Relaxed structures from a DFT study of ZnEt2 adsorbed on bare CoSi2(111), ending in a Si-Co-Si trilayer

They can include metastable forms and reference structures, such as a clean host or a free molecule. Learned potentials proposed many of the starting structures, and made any amorphous part.

A slab (C4Co27H10Si54Zn), relaxed in r2SCAN+rVV10 with the first 27 atoms held:
96
Lattice="11.2586 0 0 -5.6293 9.7502 0 0 0 32" pbc="T T F"
Si 0 0 5
Si 3.753 0 5
Si 7.506 0 5
Si -1.876 3.25 5
Si 1.876 3.25 5
Si 5.629 3.25 5
Si -3.753 6.5 5
Si 0 6.5 5
Si 3.753 6.5 5
Co 0 2.167 5.766
Co 3.753 2.167 5.766
Co 7.506 2.167 5.766
Co -1.876 5.417 5.766
Co 1.876 5.417 5.766
Co 5.629 5.417 5.766
Co -3.753 8.667 5.766
Co 0 8.667 5.766
Co 3.753 8.667 5.766
Si 1.876 1.083 6.532
Si 5.629 1.083 6.532
Si 9.382 1.083 6.532
Si 0 4.333 6.532
Si 3.753 4.333 6.532
Si 7.506 4.333 6.532
Si -1.876 7.583 6.532
Si 1.876 7.583 6.532
Si 5.629 7.583 6.532
Si 0.002 2.167 8.027
Si 3.752 2.171 8.039
Si 7.513 2.169 8.042
Si -1.872 5.407 8.044
Si 1.882 5.403 8.043
Si 5.625 5.416 8.041
Si -3.757 8.666 8.042
Si -0.001 8.668 8.042
Si 3.764 8.669 8.041
Co 1.87 1.09 8.812
Co 9.401 1.089 8.838
Co 0.009 4.314 8.843
Co 7.504 4.333 8.837
Co 1.883 7.579 8.848
Co 5.63 1.086 8.856
Co 3.754 4.328 8.861
Co -1.876 7.581 8.857
Co 5.631 7.582 8.855
Si 3.75 0.002 9.604
Si 7.517 0.003 9.555
Si -1.879 3.253 9.633
Si 5.635 3.254 9.649
Si 0.004 6.488 9.564
Si 3.759 6.494 9.637
Si 7.504 6.493 9.641
Si 5.631 9.745 9.64
Si 1.883 3.25 9.654
Si 1.857 1.091 11.044
Si 9.423 1.093 11.126
Si 0.018 4.295 11.132
Si 7.506 4.332 11.123
Si 5.633 7.592 11.149
Si 5.61 1.069 11.172
Si 3.746 4.318 11.155
Si -1.875 7.606 11.174
Si 1.877 7.582 11.166
Co 7.532 0.017 11.809
Co -0.002 6.473 11.823
Co 3.684 0.039 11.889
Co 9.376 3.256 11.936
Co 3.75 6.497 11.935
Co 7.503 6.486 11.944
Co 0.039 0.029 11.966
Co 1.874 3.192 11.989
Co 5.645 3.255 11.955
Si 7.515 2.166 12.538
Si -1.876 5.413 12.535
Si 1.866 5.399 12.541
Si 3.767 8.682 12.531
Si -0.066 2.2 12.638
Si 3.812 2.196 12.607
Si 5.626 5.418 12.585
Si -3.756 8.615 12.584
Si -0.004 8.67 12.599
Zn 1.888 1.135 13.858
C 0.13 8.73 14.504
H 1.129 8.354 14.748
H 5.748 0.045 14.759
H -1.948 8.293 14.992
H -0.876 6.896 15.093
C -0.943 7.97 15.275
C 1.82 0.821 15.814
H -4.366 8.466 15.755
H 5.522 9.563 15.828
H 2.848 0.66 16.147
H 1.472 1.762 16.249
C -4.715 9.41 16.185
H -0.831 8.138 16.349
H -4.764 9.269 17.271

A slab (C4Co27H10Si54Zn), relaxed in r2SCAN+rVV10 with the first 27 atoms held:
96
Lattice="11.2586 0 0 -5.6293 9.7502 0 0 0 32" pbc="T T F"
Si 0 0 5
Si 3.753 0 5
Si 7.506 0 5
Si -1.876 3.25 5
Si 1.876 3.25 5
Si 5.629 3.25 5
Si -3.753 6.5 5
Si 0 6.5 5
Si 3.753 6.5 5
Co 0 2.167 5.766
Co 3.753 2.167 5.766
Co 7.506 2.167 5.766
Co -1.876 5.417 5.766
Co 1.876 5.417 5.766
Co 5.629 5.417 5.766
Co -3.753 8.667 5.766
Co 0 8.667 5.766
Co 3.753 8.667 5.766
Si 1.876 1.083 6.532
Si 5.629 1.083 6.532
Si 9.382 1.083 6.532
Si 0 4.333 6.532
Si 3.753 4.333 6.532
Si 7.506 4.333 6.532
Si -1.876 7.583 6.532
Si 1.876 7.583 6.532
Si 5.629 7.583 6.532
Si 0.005 2.18 8.046
Si 3.751 2.17 8.034
Si 7.514 2.169 8.034
Si -1.874 5.423 8.037
Si 1.885 5.422 8.034
Si 5.633 5.415 8.031
Si -3.731 8.656 8.047
Si 0.004 8.664 8.035
Si 3.737 8.654 8.045
Co 1.885 1.078 8.841
Co 5.633 1.079 8.813
Co 9.383 1.079 8.839
Co 3.76 4.334 8.836
Co 7.509 4.333 8.834
Co 5.633 7.58 8.834
Co 0.007 4.361 8.85
Co -1.845 7.575 8.89
Co 1.853 7.574 8.889
Si -1.868 3.252 9.621
Si 1.88 3.251 9.625
Si 5.634 3.256 9.623
Si -3.751 6.5 9.622
Si 3.758 6.5 9.632
Si -5.626 9.747 9.621
Si -1.872 9.749 9.644
Si 1.88 9.749 9.638
Si 0.005 6.49 9.739
Si 5.634 1.129 11.042
Si 1.903 1.066 11.133
Si 9.373 1.065 11.13
Si 0.012 4.338 11.134
Si 3.786 4.323 11.116
Si 7.492 4.325 11.114
Si 5.636 7.58 11.13
Si -1.835 7.601 11.194
Si 1.852 7.6 11.191
Co 0.004 0.001 11.915
Co -1.845 3.242 11.913
Co 1.864 3.239 11.919
Co -3.742 6.512 11.909
Co 3.755 6.514 11.923
Co 3.823 0.035 11.966
Co 7.446 0.037 11.955
Co 5.638 3.23 11.952
Co 0.009 6.428 12.157
Si -1.969 5.347 12.54
Si 1.989 5.342 12.545
Si 0.006 2.141 12.57
Si 3.701 2.218 12.595
Si 7.577 2.221 12.582
Si 5.635 5.425 12.587
Si -3.747 8.688 12.565
Si 3.75 8.687 12.575
Si 0.002 8.654 12.711
Zn 5.665 1.203 13.836
H 0.131 6.328 13.97
C 0.04 7.445 14.207
H -2.082 7.376 14.689
H 1.011 7.636 14.674
C -1.128 7.574 15.18
H -1.175 8.582 15.591
C 5.613 1.281 15.816
H 3.928 2.647 15.947
H 3.465 0.957 16.04
H -1.021 6.866 16.005
H 6.366 2.028 16.082
H 5.95 0.324 16.222
C 4.238 1.673 16.335
H 4.219 1.74 17.429

A slab (C4Co27H10Si54Zn), relaxed in r2SCAN+rVV10 with the first 27 atoms held:
96
Lattice="11.2586 0 0 -5.6293 9.7502 0 0 0 32" pbc="T T F"
Si 0 0 5
Si 3.753 0 5
Si 7.506 0 5
Si -1.876 3.25 5
Si 1.876 3.25 5
Si 5.629 3.25 5
Si -3.753 6.5 5
Si 0 6.5 5
Si 3.753 6.5 5
Co 0 2.167 5.766
Co 3.753 2.167 5.766
Co 7.506 2.167 5.766
Co -1.876 5.417 5.766
Co 1.876 5.417 5.766
Co 5.629 5.417 5.766
Co -3.753 8.667 5.766
Co 0 8.667 5.766
Co 3.753 8.667 5.766
Si 1.876 1.083 6.532
Si 5.629 1.083 6.532
Si 9.382 1.083 6.532
Si 0 4.333 6.532
Si 3.753 4.333 6.532
Si 7.506 4.333 6.532
Si -1.876 7.583 6.532
Si 1.876 7.583 6.532
Si 5.629 7.583 6.532
Si -0.004 2.159 8.031
Si 3.756 2.167 8.045
Si 7.516 2.167 8.04
Si -1.875 5.407 8.04
Si 1.881 5.412 8.044
Si 5.64 5.416 8.04
Si -3.758 8.666 8.04
Si 0.01 8.67 8.045
Si 3.762 8.667 8.041
Co 1.867 1.083 8.833
Co 9.389 1.082 8.829
Co -0.001 4.317 8.836
Co 3.761 4.334 8.837
Co -1.875 7.58 8.847
Co 5.638 1.085 8.858
Co 7.514 4.331 8.853
Co 1.885 7.583 8.858
Co 5.635 7.581 8.852
Si 3.75 0.001 9.561
Si 7.515 0 9.634
Si 1.885 3.249 9.62
Si 9.385 3.243 9.642
Si 5.634 3.254 9.634
Si -3.75 6.496 9.635
Si 0.003 6.49 9.559
Si 3.761 6.496 9.637
Si -5.627 9.746 9.639
Si 1.86 1.088 11.121
Si 9.412 1.089 11.092
Si 0.005 4.295 11.124
Si 3.764 4.333 11.124
Si 7.521 4.332 11.142
Si 5.646 7.58 11.143
Si 5.669 1.073 11.175
Si -1.856 7.584 11.162
Si 1.89 7.614 11.173
Co 3.75 0.015 11.821
Co 0.019 6.471 11.816
Co 7.561 0.029 11.941
Co 1.884 3.245 11.918
Co 5.633 3.259 11.932
Co -3.733 6.502 11.938
Co 3.763 6.491 11.936
Co 11.252 0.009 11.95
Co 9.394 3.221 11.956
Si 3.752 2.175 12.525
Si -1.859 5.4 12.533
Si 1.887 5.402 12.532
Si -3.749 8.68 12.541
Si 0.026 2.171 12.606
Si 7.481 2.203 12.588
Si 5.637 5.419 12.582
Si 3.778 8.626 12.574
Si 0.005 8.663 12.623
Zn 8.523 0.59 14.206
C -0.129 8.476 14.524
H -0.913 7.735 14.707
H 0.816 8.017 14.836
H 5.905 0.817 15.038
H 4.207 0.366 15.108
C 5.219 0.006 15.304
H 5.341 9.237 15.78
C 9.183 0.704 16.041
H 9.713 1.655 16.138
H 3.941 8.32 16.321
C 4.454 9.28 16.419
H -0.313 9.582 16.378
H 8.308 0.759 16.697
H 4.801 9.358 17.455

A slab (C4Co27H10Si54Zn), relaxed in r2SCAN+rVV10 with the first 27 atoms held:
96
Lattice="11.2586 0 0 -5.6293 9.7502 0 0 0 32" pbc="T T F"
Si 0 0 5
Si 3.753 0 5
Si 7.506 0 5
Si -1.876 3.25 5
Si 1.876 3.25 5
Si 5.629 3.25 5
Si -3.753 6.5 5
Si 0 6.5 5
Si 3.753 6.5 5
Co 0 2.167 5.766
Co 3.753 2.167 5.766
Co 7.506 2.167 5.766
Co -1.876 5.417 5.766
Co 1.876 5.417 5.766
Co 5.629 5.417 5.766
Co -3.753 8.667 5.766
Co 0 8.667 5.766
Co 3.753 8.667 5.766
Si 1.876 1.083 6.532
Si 5.629 1.083 6.532
Si 9.382 1.083 6.532
Si 0 4.333 6.532
Si 3.753 4.333 6.532
Si 7.506 4.333 6.532
Si -1.876 7.583 6.532
Si 1.876 7.583 6.532
Si 5.629 7.583 6.532
Si 0.002 2.153 8.041
Si 3.755 2.159 8.044
Si 7.518 2.166 8.041
Si -1.883 5.419 8.041
Si 1.884 5.419 8.042
Si 5.64 5.415 8.042
Si -3.749 8.665 8.026
Si 0.001 8.671 8.043
Si 3.761 8.671 8.04
Co 1.877 1.063 8.843
Co 5.639 1.087 8.837
Co 0 4.33 8.847
Co -1.886 7.59 8.835
Co 5.644 7.588 8.813
Co 9.391 1.078 8.86
Co 3.76 4.332 8.859
Co 7.511 4.33 8.856
Co 1.884 7.586 8.859
Si 3.766 0.003 9.632
Si 7.508 0.006 9.645
Si 1.877 3.238 9.556
Si 5.638 3.245 9.648
Si 9.384 3.245 9.639
Si -3.743 6.494 9.638
Si -0.006 6.503 9.558
Si 3.764 6.502 9.607
Si -5.626 9.748 9.653
Si 5.669 7.588 11.044
Si 1.875 1.038 11.131
Si 5.643 1.09 11.123
Si -1.894 7.589 11.123
Si 9.405 1.07 11.153
Si 0.016 4.333 11.164
Si 7.518 4.342 11.151
Si 3.765 4.363 11.175
Si 1.913 7.578 11.176
Co 1.891 3.216 11.809
Co -0.005 6.515 11.817
Co 3.774 0.004 11.935
Co 7.502 0.016 11.949
Co -1.859 3.249 11.938
Co 3.834 6.548 11.894
Co 5.639 3.243 11.954
Co 7.485 6.527 11.961
Co 5.644 9.689 11.99
Si 0.017 2.144 12.532
Si 3.76 2.16 12.537
Si -1.875 5.434 12.54
Si 0.003 8.667 12.533
Si 7.516 2.175 12.588
Si 1.891 5.419 12.598
Si 5.642 5.371 12.59
Si -3.675 8.697 12.635
Si 3.699 8.703 12.608
Zn 5.625 7.642 13.86
C 1.871 5.268 14.503
H 1.061 4.571 14.74
H 2.81 4.764 14.761
H 2.483 7.297 15.012
H 0.742 7.027 15.092
C 1.714 6.569 15.281
H 6.863 5.408 15.652
H -3.383 6.831 15.84
C 5.743 7.27 15.804
C 6.928 6.381 16.147
H 4.795 6.812 16.098
H 5.812 8.245 16.292
H 1.795 6.381 16.354
H 6.989 6.194 17.225

A slab (C4Co27H10Si54Zn), relaxed in r2SCAN+rVV10 with the first 27 atoms held:
96
Lattice="11.2586 0 0 -5.6293 9.7502 0 0 0 32" pbc="T T F"
Si 0 0 5
Si 3.753 0 5
Si 7.506 0 5
Si -1.876 3.25 5
Si 1.876 3.25 5
Si 5.629 3.25 5
Si -3.753 6.5 5
Si 0 6.5 5
Si 3.753 6.5 5
Co 0 2.167 5.766
Co 3.753 2.167 5.766
Co 7.506 2.167 5.766
Co -1.876 5.417 5.766
Co 1.876 5.417 5.766
Co 5.629 5.417 5.766
Co -3.753 8.667 5.766
Co 0 8.667 5.766
Co 3.753 8.667 5.766
Si 1.876 1.083 6.532
Si 5.629 1.083 6.532
Si 9.382 1.083 6.532
Si 0 4.333 6.532
Si 3.753 4.333 6.532
Si 7.506 4.333 6.532
Si -1.876 7.583 6.532
Si 1.876 7.583 6.532
Si 5.629 7.583 6.532
Si 0.003 2.158 8.045
Si 3.766 2.166 8.041
Si 7.507 2.152 8.042
Si -1.868 5.418 8.042
Si 1.887 5.416 8.042
Si 5.624 5.419 8.04
Si -3.752 8.669 8.042
Si 0.008 8.671 8.04
Si 3.756 8.667 8.026
Co 1.888 1.084 8.837
Co 9.382 1.064 8.842
Co 7.506 4.329 8.847
Co 1.891 7.589 8.813
Co 5.619 7.59 8.836
Co 5.637 1.077 8.862
Co 0.007 4.331 8.86
Co 3.76 4.332 8.855
Co -1.868 7.585 8.858
Si 0.012 0.004 9.632
Si 1.887 3.242 9.641
Si 5.631 3.244 9.639
Si 9.383 3.238 9.563
Si 0.011 6.502 9.608
Si 3.761 6.495 9.639
Si 7.5 6.503 9.551
Si 3.756 0.003 9.65
Si 7.51 -0.001 9.655
Si 1.914 7.591 11.045
Si 9.38 1.044 11.131
Si 1.894 1.083 11.123
Si 3.767 4.341 11.149
Si 5.606 7.593 11.123
Si 5.652 1.068 11.156
Si 7.523 4.331 11.163
Si 0.017 4.357 11.177
Si -1.838 7.57 11.174
Co -1.861 3.223 11.822
Co 7.494 6.516 11.803
Co 0.02 0.006 11.934
Co 1.893 3.236 11.944
Co 5.648 3.248 11.938
Co 0.085 6.541 11.894
Co 3.751 0.005 11.958
Co 3.729 6.529 11.965
Co 1.892 9.693 11.991
Si 7.527 2.148 12.542
Si 0.01 2.163 12.533
Si 5.626 5.433 12.531
Si -3.753 8.665 12.535
Si 3.766 2.169 12.587
Si -1.863 5.42 12.597
Si 1.892 5.364 12.586
Si -0.048 8.697 12.612
Si 3.83 8.7 12.637
Zn 1.883 7.635 13.86
C -2 5.479 14.502
H 8.258 5.105 14.744
H -1.988 6.545 14.757
H 0.076 5.04 14.992
H -0.998 3.644 15.092
C -0.929 4.718 15.274
H 2.46 5.195 15.752
H 3.847 6.27 15.835
C 1.936 7.309 15.815
H 0.903 7.161 16.142
C 2.821 6.132 16.187
H -1.042 4.885 16.348
H 2.296 8.242 16.257
H 2.864 5.987 17.273

A slab (C4Co27H10Si54Zn), relaxed in r2SCAN+rVV10 with the first 27 atoms held:
96
Lattice="11.2586 0 0 -5.6293 9.7502 0 0 0 32" pbc="T T F"
Si 0 0 5
Si 3.753 0 5
Si 7.506 0 5
Si -1.876 3.25 5
Si 1.876 3.25 5
Si 5.629 3.25 5
Si -3.753 6.5 5
Si 0 6.5 5
Si 3.753 6.5 5
Co 0 2.167 5.766
Co 3.753 2.167 5.766
Co 7.506 2.167 5.766
Co -1.876 5.417 5.766
Co 1.876 5.417 5.766
Co 5.629 5.417 5.766
Co -3.753 8.667 5.766
Co 0 8.667 5.766
Co 3.753 8.667 5.766
Si 1.876 1.083 6.532
Si 5.629 1.083 6.532
Si 9.382 1.083 6.532
Si 0 4.333 6.532
Si 3.753 4.333 6.532
Si 7.506 4.333 6.532
Si -1.876 7.583 6.532
Si 1.876 7.583 6.532
Si 5.629 7.583 6.532
Si 0.005 2.154 8.042
Si 3.752 2.169 8.041
Si 7.507 2.157 8.043
Si -1.878 5.415 8.042
Si 1.89 5.418 8.042
Si 5.625 5.415 8.04
Si -3.753 8.671 8.041
Si 0.011 8.666 8.043
Si 3.755 8.666 8.027
Co 5.627 1.081 8.837
Co 9.387 1.065 8.838
Co 0.007 4.328 8.849
Co 1.899 7.586 8.843
Co 5.622 7.587 8.812
Co 1.881 1.081 8.857
Co 3.758 4.335 8.859
Co 7.504 4.33 8.857
Co -1.874 7.584 8.856
Si 0.005 0.002 9.64
Si 3.758 0.002 9.648
Si 7.503 0.001 9.633
Si 1.885 3.246 9.637
Si 5.627 3.24 9.644
Si 9.385 3.238 9.563
Si 0.013 6.501 9.556
Si 7.503 6.5 9.602
Si 3.758 6.495 9.653
Si 5.615 7.599 11.043
Si 9.396 1.049 11.126
Si 5.628 1.076 11.123
Si 1.926 7.59 11.132
Si 1.872 1.074 11.151
Si 0.001 4.331 11.166
Si 3.762 4.344 11.153
Si 7.505 4.35 11.174
Si -1.896 7.563 11.172
Co 9.38 3.224 11.822
Co 0.03 6.516 11.809
Co 7.501 0.003 11.937
Co 5.627 3.226 11.947
Co 1.877 3.252 11.936
Co 7.435 6.532 11.886
Co 3.806 6.531 11.989
Co -1.866 9.749 11.955
Co 5.625 9.704 11.963
Si -0.008 2.15 12.542
Si 7.509 2.16 12.536
Si 1.893 5.433 12.53
Si 0.008 8.666 12.539
Si 3.748 2.162 12.586
Si 5.633 5.343 12.602
Si -1.88 5.42 12.599
Si -3.712 8.69 12.587
Si 3.695 8.708 12.639
Zn 5.598 7.537 13.855
C -1.745 5.485 14.504
H -0.739 5.126 14.746
H -1.772 6.551 14.758
H 7.446 5.017 15.012
H 8.539 3.636 15.098
C 8.458 4.708 15.283
H 1.112 0.048 15.672
C 5.865 7.809 15.802
H 10.627 0.054 15.892
H 6.789 7.292 16.07
C -5.342 9.282 16.172
H 5.036 7.293 16.293
H -2.679 4.875 16.356
H -5.204 9.42 17.251

A slab (C4Co27H10Si54Zn), relaxed in r2SCAN+rVV10 with the first 27 atoms held:
96
Lattice="11.2586 0 0 -5.6293 9.7502 0 0 0 32" pbc="T T F"
Si 0 0 5
Si 3.753 0 5
Si 7.506 0 5
Si -1.876 3.25 5
Si 1.876 3.25 5
Si 5.629 3.25 5
Si -3.753 6.5 5
Si 0 6.5 5
Si 3.753 6.5 5
Co 0 2.167 5.766
Co 3.753 2.167 5.766
Co 7.506 2.167 5.766
Co -1.876 5.417 5.766
Co 1.876 5.417 5.766
Co 5.629 5.417 5.766
Co -3.753 8.667 5.766
Co 0 8.667 5.766
Co 3.753 8.667 5.766
Si 1.876 1.083 6.532
Si 5.629 1.083 6.532
Si 9.382 1.083 6.532
Si 0 4.333 6.532
Si 3.753 4.333 6.532
Si 7.506 4.333 6.532
Si -1.876 7.583 6.532
Si 1.876 7.583 6.532
Si 5.629 7.583 6.532
Si 0.002 2.17 8.041
Si 3.762 2.17 8.036
Si 7.507 2.164 8.031
Si -1.872 5.408 8.036
Si 1.862 5.405 8.043
Si 5.653 5.393 8.043
Si -3.749 8.656 8.041
Si 0.004 8.667 8.034
Si 3.747 8.681 8.046
Co 1.879 1.083 8.834
Co 5.635 1.083 8.836
Co 3.761 4.334 8.825
Co -1.87 7.577 8.829
Co 1.876 7.58 8.843
Co 5.626 7.569 8.827
Co 9.383 1.109 8.875
Co -0.018 4.318 8.88
Co 7.534 4.31 8.869
Si 1.883 3.249 9.623
Si 5.635 3.248 9.638
Si -3.747 6.492 9.618
Si 0.001 6.495 9.637
Si 3.751 6.496 9.63
Si -1.866 9.742 9.615
Si 1.879 9.748 9.631
Si 5.632 9.743 9.577
Si -1.873 3.25 9.733
Si 1.929 1.068 11.121
Si 5.635 1.07 11.116
Si 3.76 4.333 11.099
Si -1.866 7.583 11.11
Si 1.877 7.583 11.133
Si 5.628 7.574 11.117
Si 9.397 1.102 11.174
Si 0.01 4.292 11.177
Si 7.524 4.317 11.165
Co 0.026 0.003 11.854
Co 1.912 3.228 11.935
Co 5.615 3.262 11.941
Co 0.005 6.478 11.934
Co 3.756 6.484 11.936
Co 7.495 6.499 11.908
Co -1.854 9.729 11.917
Co 1.892 9.748 11.928
Co 9.359 3.257 12.15
Si 3.774 8.652 12.537
Si 0.071 2.125 12.614
Si 3.789 2.116 12.573
Si 7.405 2.126 12.575
Si 1.876 5.431 12.566
Si 5.63 5.43 12.577
Si -1.899 5.524 12.564
Si -3.742 8.657 12.551
Si 0.012 8.652 12.594
H -1.846 3.288 13.944
C -0.872 2.713 14.171
Zn 2.556 3.608 14.252
H -0.27 3.514 14.614
H 9.38 0.868 14.73
C 10.001 1.641 15.185
H -0.364 1.154 15.58
H 5.118 4.212 15.889
H 4.175 5.694 15.87
H 9.445 2.076 16.019
C 2.973 3.89 16.134
C 4.251 4.707 16.333
H 3.062 2.908 16.61
H 2.118 4.391 16.601
H 4.469 4.86 17.395

A slab (C4Co27H10Si54Zn), relaxed in r2SCAN+rVV10 with the first 27 atoms held:
96
Lattice="11.2586 0 0 -5.6293 9.7502 0 0 0 32" pbc="T T F"
Si 0 0 5
Si 3.753 0 5
Si 7.506 0 5
Si -1.876 3.25 5
Si 1.876 3.25 5
Si 5.629 3.25 5
Si -3.753 6.5 5
Si 0 6.5 5
Si 3.753 6.5 5
Co 0 2.167 5.766
Co 3.753 2.167 5.766
Co 7.506 2.167 5.766
Co -1.876 5.417 5.766
Co 1.876 5.417 5.766
Co 5.629 5.417 5.766
Co -3.753 8.667 5.766
Co 0 8.667 5.766
Co 3.753 8.667 5.766
Si 1.876 1.083 6.532
Si 5.629 1.083 6.532
Si 9.382 1.083 6.532
Si 0 4.333 6.532
Si 3.753 4.333 6.532
Si 7.506 4.333 6.532
Si -1.876 7.583 6.532
Si 1.876 7.583 6.532
Si 5.629 7.583 6.532
Si 0.001 2.159 8.043
Si 3.756 2.155 8.042
Si 7.504 2.17 8.041
Si -1.881 5.415 8.04
Si 1.874 5.417 8.042
Si 5.643 5.418 8.043
Si -3.753 8.664 8.027
Si -0.002 8.67 8.042
Si 3.763 8.667 8.044
Co 1.88 1.064 8.838
Co 9.381 1.084 8.837
Co 3.759 4.329 8.849
Co -1.886 7.586 8.812
Co 5.649 7.585 8.842
Co 5.631 1.081 8.855
Co -0.003 4.331 8.857
Co 7.511 4.334 8.86
Co 1.878 7.584 8.857
Si 3.757 0.001 9.64
Si 7.511 0.005 9.641
Si 11.254 0 9.633
Si 1.879 3.238 9.555
Si 5.637 3.247 9.636
Si 9.381 3.242 9.649
Si -0.004 6.501 9.604
Si 3.764 6.502 9.564
Si 7.508 6.494 9.653
Si -1.895 7.597 11.044
Si 1.888 1.044 11.126
Si 5.623 1.076 11.149
Si 9.383 1.083 11.123
Si 5.67 7.586 11.132
Si 3.753 4.333 11.166
Si 7.515 4.346 11.155
Si 0.002 4.358 11.172
Si 1.856 7.571 11.174
Co 1.874 3.219 11.809
Co 3.774 6.515 11.824
Co 7.516 0.009 11.944
Co 11.251 0.001 11.936
Co 5.629 3.253 11.935
Co -0.071 6.541 11.89
Co 9.385 3.233 11.956
Co -3.706 6.53 11.987
Co -1.883 9.701 11.966
Si 3.746 2.147 12.532
Si 0.004 2.158 12.537
Si 5.638 5.434 12.54
Si 3.756 8.668 12.535
Si 7.503 2.168 12.585
Si -1.874 5.35 12.607
Si 1.869 5.419 12.599
Si -3.815 8.706 12.637
Si 0.043 8.696 12.586
Zn -1.913 7.544 13.858
C 1.879 5.276 14.505
H 2.711 4.608 14.753
H 0.956 4.743 14.758
H 1.19 7.284 14.992
H 2.94 7.08 15.092
C 1.983 6.587 15.275
H 3.826 0.192 15.818
C -1.7 7.769 15.817
H -0.163 9.313 15.781
H -1.046 6.964 16.163
H -2.694 7.596 16.239
C -1.162 9.139 16.192
H 1.898 6.406 16.349
H -1.088 9.259 17.279

A slab (C4Co27H10Si54Zn), relaxed in r2SCAN+rVV10 with the first 27 atoms held:
96
Lattice="11.2586 0 0 -5.6293 9.7502 0 0 0 32" pbc="T T F"
Si 0 0 5
Si 3.753 0 5
Si 7.506 0 5
Si -1.876 3.25 5
Si 1.876 3.25 5
Si 5.629 3.25 5
Si -3.753 6.5 5
Si 0 6.5 5
Si 3.753 6.5 5
Co 0 2.167 5.766
Co 3.753 2.167 5.766
Co 7.506 2.167 5.766
Co -1.876 5.417 5.766
Co 1.876 5.417 5.766
Co 5.629 5.417 5.766
Co -3.753 8.667 5.766
Co 0 8.667 5.766
Co 3.753 8.667 5.766
Si 1.876 1.083 6.532
Si 5.629 1.083 6.532
Si 9.382 1.083 6.532
Si 0 4.333 6.532
Si 3.753 4.333 6.532
Si 7.506 4.333 6.532
Si -1.876 7.583 6.532
Si 1.876 7.583 6.532
Si 5.629 7.583 6.532
Si 0.006 2.158 8.044
Si 3.766 2.168 8.041
Si 7.508 2.152 8.041
Si -1.867 5.416 8.042
Si 1.888 5.415 8.041
Si 5.623 5.418 8.04
Si -3.753 8.666 8.043
Si 0.009 8.67 8.041
Si 3.756 8.666 8.026
Co 1.89 1.082 8.837
Co 9.384 1.065 8.84
Co 7.507 4.327 8.846
Co 1.892 7.587 8.813
Co 5.616 7.588 8.839
Co 5.637 1.079 8.86
Co 0.009 4.33 8.86
Co 3.758 4.333 8.857
Co -1.869 7.583 8.858
Si 7.499 6.501 9.548
Si 0.013 0.003 9.629
Si 3.758 0.001 9.648
Si 7.511 0 9.649
Si 1.888 3.241 9.643
Si 5.631 3.245 9.639
Si 9.385 3.238 9.564
Si 0.012 6.5 9.611
Si 3.759 6.495 9.648
Si 1.907 7.596 11.046
Si 9.385 1.048 11.128
Si 1.899 1.079 11.123
Si 5.6 7.59 11.126
Si 5.654 1.07 11.155
Si 3.765 4.343 11.151
Si 7.526 4.33 11.162
Si 0.021 4.352 11.177
Si -1.834 7.565 11.175
Co -1.858 3.223 11.824
Co 7.492 6.515 11.799
Co 0.023 0.005 11.931
Co 1.897 3.229 11.946
Co 5.648 3.251 11.938
Co 0.086 6.533 11.899
Co 3.76 -0.001 11.955
Co 3.72 6.53 11.982
Co 1.897 9.699 11.98
Si 7.527 2.148 12.544
Si 0.011 2.161 12.535
Si 5.625 5.434 12.527
Si -3.75 8.666 12.531
Si 3.77 2.164 12.587
Si 1.888 5.347 12.601
Si -1.862 5.421 12.598
Si -0.03 8.686 12.602
Si 3.832 8.706 12.633
Zn 1.955 7.55 13.865
C -2.047 5.474 14.499
H 8.242 5.013 14.717
H -2.137 6.536 14.752
H -0.867 3.745 15.087
H 0.04 5.258 15.076
C -0.932 4.814 15.3
C 1.708 7.644 15.831
H -0.457 7.851 15.861
H 0.403 9.385 15.868
H 1.735 6.615 16.201
H 2.598 8.155 16.208
C 0.433 8.359 16.244
H -1.111 4.934 16.372
H 0.331 8.41 17.334
